Relaxed surfaces of CsSc3O5 (P21/m)

Miller indices refer to the conventional cell with roughly a = 8.4 Å, b = 3.2 Å, c = 10.3 Å, beta = 101.8°. A slab's termination, or an adsorbate's site, needn't be the most stable one. Unless it was free, the lattice is the bulk crystal's, which may come from another functional.

A (001) slab (2 Cs, 10 O and 6 Sc atoms), relaxed in r2SCAN:
18
Lattice="3.2626 0 0 0 8.2398 0 0 0 24.3516" pbc="T T F"
O 2.447 7.447 8.24
Cs 2.447 2.869 8.358
Sc 0.816 7.269 9.244
O 0.816 5.227 9.897
O 0.816 1.012 10.062
Sc 2.447 5.097 11.176
Sc 2.447 1.078 11.312
O 2.447 7.212 11.466
O 2.447 3.091 11.671
O 0.816 5.148 12.681
O 0.816 1.028 12.886
Sc 0.816 7.161 13.04
Sc 0.816 3.142 13.176
O 2.447 7.228 14.289
O 2.447 3.012 14.454
Sc 2.447 0.971 15.108
Cs 0.816 5.371 15.994
O 0.816 0.793 16.112

A (100) slab (4 Cs, 20 O and 12 Sc atoms), relaxed in r2SCAN:
36
Lattice="3.2626 0 0 0 10.6827 0 0 0 31.2095" pbc="T T F"
O 0.816 1.918 8.339
Sc 2.447 0.64 8.389
O 0.816 9.969 8.546
Cs 0.816 6.37 9.596
Sc 0.816 2.818 10.168
O 2.447 3.942 10.169
O 2.447 0.704 10.428
Sc 0.816 9.768 10.534
O 2.447 8.576 10.875
O 0.816 2.321 12.207
Sc 2.447 1.129 12.507
O 0.816 10.189 12.679
Sc 2.447 8.193 12.943
O 0.816 7.065 12.992
Cs 2.447 4.563 13.713
O 2.447 1.068 14.521
Sc 0.816 10.289 14.841
O 2.447 9.018 14.865
O 0.816 3.226 16.344
Sc 2.447 1.955 16.368
O 0.816 0.493 16.689
Cs 0.816 7.68 17.496
O 2.447 5.179 18.218
Sc 0.816 4.051 18.267
O 2.447 2.054 18.531
Sc 0.816 0.432 18.703
O 2.447 9.923 19.003
O 0.816 3.667 20.334
Sc 2.447 2.476 20.676
O 0.816 0.857 20.782
O 0.816 8.301 21.041
Sc 2.447 9.426 21.041
Cs 2.447 5.873 21.614
O 2.447 2.274 22.664
Sc 0.816 0.921 22.82
O 2.447 10.326 22.87

A (113) slab (10 Cs, 50 O and 30 Sc atoms), relaxed in r2SCAN with the first 36 atoms held:
90
Lattice="8.8622 0 0 1.7219 14.386 0 0 0 27.3285" pbc="T T F"
O 5.346 10.43 11.627
Sc 3.724 3.756 11.701
O 4.26 5.999 11.691
O 3.011 1.859 11.94
Sc 4.82 8.562 11.995
O 6.688 7.645 12.148
Cs 6.006 13.321 12.293
Sc 6.245 5.646 12.438
O 5.576 3.539 12.503
O 8.091 4.765 12.614
Sc 7.422 2.658 12.679
Cs 9.383 9.369 12.824
O 6.979 0.659 12.968
Sc 1.706 14.128 13.121
O 1.793 6.445 13.177
O 0.545 2.305 13.425
Sc 1.08 4.548 13.415
O 10.042 12.26 13.49
O 4.145 8.354 13.839
Sc 2.523 1.68 13.913
O 3.059 3.923 13.903
Sc 3.619 6.486 14.207
O 3.532 14.169 14.152
O 5.487 5.569 14.36
Cs 4.805 11.245 14.505
O 4.375 1.463 14.715
Sc 5.044 3.57 14.65
O 6.89 2.689 14.825
Sc 6.221 0.582 14.89
Cs 8.182 7.293 15.036
O 7.5 12.969 15.18
Sc 9.367 12.052 15.333
O 0.592 4.369 15.388
O 8.206 0.229 15.637
Sc 8.742 2.472 15.627
O 8.841 10.184 15.701
O 1.963 8.475 7.87
Sc 1.164 6.837 8.411
Cs 4.17 13.498 8.362
O 9.414 4.836 8.483
O 4.313 10.588 8.75
Sc 2.286 3.946 9.04
Sc 3.559 8.855 8.996
O 1.901 2.073 9.128
O 2.882 6.177 9.144
O 5.331 7.822 9.51
O 6.638 12.623 9.634
Cs 5.809 1.177 9.674
O 4.221 3.892 9.728
Sc 4.837 5.853 9.703
O 7.7 9.589 9.798
Sc 6.055 10.801 9.792
Cs 9.709 11.654 9.759
O 6.737 5.574 10.271
O 9.229 6.891 10.273
Sc 7.294 7.787 10.26
Sc 8.527 4.684 10.38
O 8.191 2.729 10.774
Sc 1.171 1.75 10.924
O 2.96 8.494 10.944
O 1.737 4.362 11.107
Sc 2.219 6.686 11.231
O 2.352 14.314 11.271
O 2.974 6.3 16.058
Sc 3.107 13.928 16.097
O 1.866 1.866 16.221
Sc 2.433 4.478 16.405
O 2.365 12.12 16.384
O 4.274 3.499 16.555
Sc 3.938 1.544 16.949
O 5.728 0.654 17.058
Sc 6.894 12.827 17.069
O 4.958 13.723 17.056
Sc 8.132 9.813 17.537
O 6.487 11.026 17.531
Sc 7.629 0.376 17.626
O 8.245 2.336 17.601
Cs 4.478 8.961 17.57
Cs 6.656 5.051 17.655
O 7.55 7.991 17.695
O 8.857 12.792 17.819
O 0.722 0.051 18.185
O 1.702 4.155 18.201
Sc 1.317 2.282 18.289
Sc 1.766 11.759 18.333
O 9.874 10.026 18.579
O 3.052 1.392 18.845
Sc 4.161 13.777 18.917
Cs 1.155 7.116 18.967
O 3.362 12.139 19.458

A (11-3) slab (10 Cs, 50 O and 30 Sc atoms), relaxed in r2SCAN with the first 34 atoms held:
90
Lattice="8.8622 0 0 3.3773 13.4104 0 0 0 27.858" pbc="T T F"
Sc 1.416 5.574 11.866
O 4.717 1.908 11.971
O 9.747 7.703 12.144
O 3.401 6.262 12.323
Sc 4.042 3.703 12.443
Cs 8.636 12.354 12.363
O 5.868 4.728 12.55
Sc 2.736 8.465 12.474
O 11.11 10.392 12.935
Sc 5.38 6.655 13.011
Sc 4.074 11.418 13.043
Cs 8.342 2.766 13.122
O 4.714 8.858 13.163
O 7.231 7.417 13.341
O 3.398 13.212 13.514
Sc 6.699 9.546 13.619
O 9.836 5.573 13.885
O 5.941 11.437 13.972
Sc 9.077 7.464 14.239
O 3.516 3.798 14.344
O 8.545 9.593 14.517
Cs 4.057 0.833 14.736
O 2.2 8.152 14.695
Sc 2.841 5.593 14.815
Sc 10.397 10.355 14.847
O 4.667 6.618 14.923
O 9.909 12.282 15.308
Sc 4.178 8.545 15.384
Sc 11.735 13.308 15.415
Cs 7.141 4.656 15.495
O 3.513 10.748 15.535
O 6.03 9.307 15.714
O 7.682 1.692 15.887
Sc 5.498 11.436 15.992
Sc 7.668 3.511 8.152
O 4.571 6.84 8.238
O 7.166 5.339 8.376
O 9.506 3.82 8.481
Sc 6.309 7.554 8.57
Cs 6.668 12.352 8.608
O 5.925 9.434 8.863
O 3.327 1.948 9.118
Sc 9.056 5.905 9.087
O 8.361 7.748 9.238
Cs 10.17 10.208 9.51
Sc 2.536 3.654 9.613
O 9.169 13.396 9.696
O 6.863 2.939 9.779
O 2.023 5.806 9.796
Sc 5.104 1.736 10.042
Sc 3.852 6.605 10.001
O 4.41 4.442 10.218
Cs 8.812 0.43 10.336
Sc 6.368 4.833 10.595
O 3.447 8.547 10.603
O 5.93 6.989 10.683
Sc 5.242 9.576 10.687
O 8.376 5.555 10.948
O 4.582 11.369 11.125
Sc 7.908 7.736 11.287
O 2.066 3.66 11.554
O 7.132 9.573 11.623
O 8.645 7.437 16.234
O 4.849 13.35 16.304
Sc 7.869 9.274 16.571
O 2.333 5.641 16.733
O 7.401 11.456 16.91
Sc 10.535 7.434 17.171
O 9.846 10.021 17.175
O 3.467 8.463 17.255
Sc 9.408 12.178 17.263
Cs 3.587 3.169 17.522
O 11.366 12.568 17.64
Sc 7.295 1.864 17.816
Sc 3.063 10.405 17.857
O 5.536 0.661 18.079
O 4.892 11.204 18.062
O 6.607 3.614 18.162
Sc 4.378 13.356 18.245
Cs 5.607 6.802 18.348
O 7.415 9.262 18.62
O 9.072 1.652 18.74
Sc 6.72 11.105 18.771
O 9.852 7.576 18.995
Cs 9.109 4.659 19.25
Sc 9.467 9.456 19.288
O 6.271 13.191 19.377
O 8.61 11.671 19.482
O 11.206 10.17 19.62
Sc 4.731 0.089 19.706

A (10-1) slab (4 Cs, 20 O and 12 Sc atoms), relaxed in r2SCAN with the first 14 atoms held:
36
Lattice="3.2626 0 0 0 12.1929 0 0 0 29.2797" pbc="T T F"
O 2.447 11.843 12.325
O 2.447 4.516 12.516
Sc 2.447 8.185 12.487
O 0.816 9.296 13.005
Sc 0.816 5.512 13.304
Cs 0.816 1.888 13.577
O 2.447 6.834 14.001
O 0.816 4.95 15.279
Cs 2.447 9.895 15.702
Sc 2.447 6.271 15.976
O 2.447 2.488 16.275
Sc 0.816 3.598 16.793
O 0.816 7.267 16.763
O 0.816 12.133 16.954
O 0.816 9.242 8.269
Sc 2.447 10.29 8.941
O 2.447 6.653 9.234
Cs 2.447 1.776 9.258
Sc 0.816 7.719 9.597
O 0.816 11.508 9.645
O 0.816 4.057 10.008
Sc 2.447 5.055 10.525
O 2.447 9.217 10.623
O 0.816 6.832 11.597
Sc 0.816 10.91 11.674
Sc 2.447 0.873 17.606
O 2.447 4.952 17.683
O 0.816 2.567 18.657
Sc 0.816 6.728 18.755
O 2.447 7.726 19.271
O 2.447 0.276 19.635
Sc 2.447 4.064 19.683
O 0.816 5.131 20.046
Cs 0.816 10.007 20.022
Sc 0.816 1.493 20.338
O 2.447 2.541 21.011
